Relaxed structures from a DFT study of the aqueous cleavage of the Si-O bond of Si(CH(CH3)2)(OH)2-OSiH3 (a cluster model of a low-k film or a silane's monolayer) by HF with H3O⁺; 3 further explicit waters, its parts already together

They can include metastable forms and fragments. Learned potentials proposed many of the starting structures.

The reactants' complex (3 C, 1 F, 22 H, 7 O and 2 Si atoms, charge +1, singlet), relaxed in B3LYP-D4 in a continuum of water:
35
pbc="F F F"
C 0.749 -3.486 -0.114
C 1.406 -2.125 0.184
C 1.694 -1.949 1.687
Si 0.425 -0.713 -0.505
O -0.997 -0.541 0.298
O 1.203 0.761 -0.264
O 0.176 -0.879 -2.104
Si -0.326 -0.282 -3.556
F -0.35 4.043 1.167
O -0.529 2.936 -0.911
O 0.88 1.986 2.085
O -2.685 1.291 -0.802
O -0.856 0.362 2.912
H -0.225 -3.578 0.394
H 1.389 -4.309 0.247
H 0.582 -3.638 -1.192
H 2.37 -2.084 -0.358
H 0.766 -1.992 2.278
H 2.187 -0.988 1.905
H 2.354 -2.755 2.047
H -1.676 0.073 -0.081
H 2.088 0.881 -0.648
H 0.459 0.928 -3.898
H -1.766 0.066 -3.481
H -0.112 -1.331 -4.578
H -1.689 0.786 3.175
H 0.177 2.255 -0.841
H -0.468 3.566 0.19
H -1.375 2.414 -0.923
H 0.422 2.847 1.829
H 1.12 1.543 1.215
H -3.43 1.589 -0.255
H -3.075 1.03 -1.653
H -1.037 -0.068 2.042
H 0.149 1.36 2.508

The products' complex (3 C, 1 F, 22 H, 7 O and 2 Si atoms, charge +1, singlet), relaxed in B3LYP-D4 in a continuum of water:
35
pbc="F F F"
C 1.539 1.256 0.747
C 2.085 0.063 -0.062
C 1.965 0.308 -1.579
Si 1.292 -1.526 0.459
O -0.344 -1.562 0.327
O 1.659 -1.838 2.029
O -1.547 -0.819 -1.877
Si -1.452 -1.459 -3.409
F 1.859 -2.752 -0.434
O -2.38 1.89 1.239
O -1.728 -0.361 2.209
O -1.568 1.821 -1.391
O 0.192 -0.287 3.913
H 0.465 1.41 0.554
H 1.669 1.118 1.832
H 2.065 2.181 0.461
H 3.157 -0.06 0.183
H 2.493 1.235 -1.855
H 0.913 0.423 -1.884
H 2.398 -0.515 -2.169
H -0.789 -1.329 -0.543
H 1.498 -2.721 2.399
H -2.725 -1.247 -4.142
H -1.202 -2.906 -3.227
H -0.343 -0.837 -4.171
H -1.59 0.169 -1.761
H -0.654 2.137 -1.489
H -1.924 2.625 1.679
H -2.083 1.923 0.296
H -1.977 0.576 1.836
H -1.26 -0.858 1.466
H -2.093 2.367 -1.999
H 0.572 0.595 4.052
H -1.015 -0.251 2.941
H 0.853 -0.771 3.371

An intermediate (3 C, 1 F, 22 H, 7 O and 2 Si atoms, charge +1, singlet), relaxed in B3LYP-D4 in a continuum of water:
35
pbc="F F F"
C 1.98 -0.971 -2.682
C 1.106 -0.008 -1.86
C 1.668 1.425 -1.894
Si 0.899 -0.596 -0.086
O 0.767 0.529 1.174
O -1.077 -0.349 -0.259
O 0.497 -2.162 0.263
Si 1.317 -3.514 0.724
F 2.56 -0.821 0.239
O -2.725 1.589 2.861
O -0.867 2.481 1.383
O -2.396 -0.999 2.017
O -1.815 2.189 -1.051
H 3.012 -1.006 -2.301
H 1.585 -2 -2.67
H 2.025 -0.645 -3.735
H 0.109 0.011 -2.327
H 2.66 1.482 -1.416
H 1.009 2.141 -1.376
H 1.783 1.772 -2.935
H 1.611 0.715 1.615
H -1.396 0.527 -0.582
H 1.968 -3.319 2.042
H 0.324 -4.609 0.831
H 2.344 -3.886 -0.279
H -1.597 -0.576 0.557
H -2.558 1.686 3.812
H -1.623 2.163 2.022
H -0.19 1.709 1.33
H -1.269 2.526 0.462
H -3.193 -1.539 1.889
H -2.677 0.62 2.675
H -1.814 -1.535 2.581
H -2.739 2.412 -1.25
H -1.287 2.561 -1.777

An intermediate (3 C, 1 F, 22 H, 7 O and 2 Si atoms, charge +1, singlet), relaxed in B3LYP-D4 in a continuum of water:
35
pbc="F F F"
C 1.658 -0.283 -1.162
C 0.944 1.08 -1.254
C 1.924 2.197 -1.653
Si 0.067 1.462 0.357
O -0.171 0.142 1.442
O -0.822 2.834 0.619
O -1.682 0.84 -0.412
Si -3.196 1.537 -0.115
F 1.395 1.954 1.261
O -1.675 -1.42 -1.741
O -1.331 -1.999 0.964
O 1.696 -0.946 2.758
O 0.945 -3.387 1.703
H 0.958 -1.106 -0.95
H 2.169 -0.514 -2.111
H 2.422 -0.284 -0.367
H 0.178 1.01 -2.042
H 2.362 1.983 -2.643
H 2.754 2.281 -0.935
H 1.43 3.18 -1.714
H -2.472 -1.626 -2.255
H -0.408 3.506 1.181
H -3.395 1.684 1.339
H -4.164 0.561 -0.668
H -3.323 2.826 -0.821
H -1.673 0.004 -0.976
H -0.928 -1.53 -2.352
H 1.493 -3.715 0.972
H 1.559 -1.866 2.427
H -0.589 -2.619 1.161
H 0.636 -0.192 2.001
H -0.741 -0.73 1.209
H 2.588 -0.695 2.469
H -1.468 -2.032 -0.007
H 0.861 -4.138 2.313

An intermediate (3 C, 1 F, 22 H, 7 O and 2 Si atoms, charge +1, singlet), relaxed in B3LYP-D4 in a continuum of water:
35
pbc="F F F"
C -0.158 0.1 2.955
C -1.27 0.459 1.951
C -2.326 1.373 2.594
Si -0.545 1.162 0.369
O -1.465 1.172 -1.03
O 1.127 1.251 0.172
O -0.189 -0.777 -0.268
Si -1.224 -1.754 -1.167
F -0.711 2.807 0.687
O 1.948 -2.066 0.593
O 2.649 -1.911 -2.078
O -0.004 1.146 -3.425
O 2.136 0.588 -2.139
H -0.591 -0.345 3.867
H 0.408 0.995 3.263
H 0.56 -0.622 2.539
H -1.775 -0.478 1.663
H -1.879 2.306 2.97
H -3.125 1.645 1.886
H -2.799 0.862 3.45
H -2.04 1.947 -1.129
H 1.505 2.106 0.431
H -0.74 -3.139 -0.969
H -1.161 -1.396 -2.597
H -2.597 -1.607 -0.645
H 2.037 -2.445 -2.609
H 0.619 -1.224 0.123
H 1.758 -2.888 1.074
H 2.542 -1.559 1.171
H 2.442 -2.128 -1.14
H 1.33 0.796 -2.745
H 0.012 2.042 -3.799
H -0.612 1.195 -2.651
H 2.324 -0.427 -2.164
H 1.813 0.813 -1.204

An intermediate (3 C, 1 F, 22 H, 7 O and 2 Si atoms, charge +1, singlet), relaxed in B3LYP-D4 in a continuum of water:
35
pbc="F F F"
C 0.967 1.496 -1.715
C 0.92 -0.03 -1.503
C -0.064 -0.7 -2.472
Si 0.676 -0.427 0.314
O 0.451 0.893 1.421
O -1.237 -0.389 0.243
O 0.487 -1.982 0.829
Si 1.454 -3.19 1.398
F 2.326 -0.37 0.728
O -2.455 -2.554 -0.611
O -1.626 2.243 1.885
O 2.334 2.229 2.519
O -2.65 1.727 -0.61
H 1.189 1.735 -2.769
H 0 1.966 -1.468
H 1.738 1.978 -1.094
H 1.927 -0.425 -1.726
H -1.079 -0.284 -2.377
H -0.132 -1.788 -2.308
H 0.259 -0.541 -3.515
H 1.252 1.379 1.838
H -1.678 -1.236 -0.073
H 2.039 -2.823 2.71
H 0.598 -4.388 1.561
H 2.544 -3.493 0.439
H -1.732 0.374 -0.159
H -2.569 -3.221 0.085
H -1.915 -2.993 -1.288
H -0.426 1.424 1.614
H -2.104 2.259 1.023
H -1.381 3.164 2.071
H 2.749 1.753 3.257
H 3.064 2.428 1.91
H -3.595 1.573 -0.769
H -2.329 2.212 -1.387
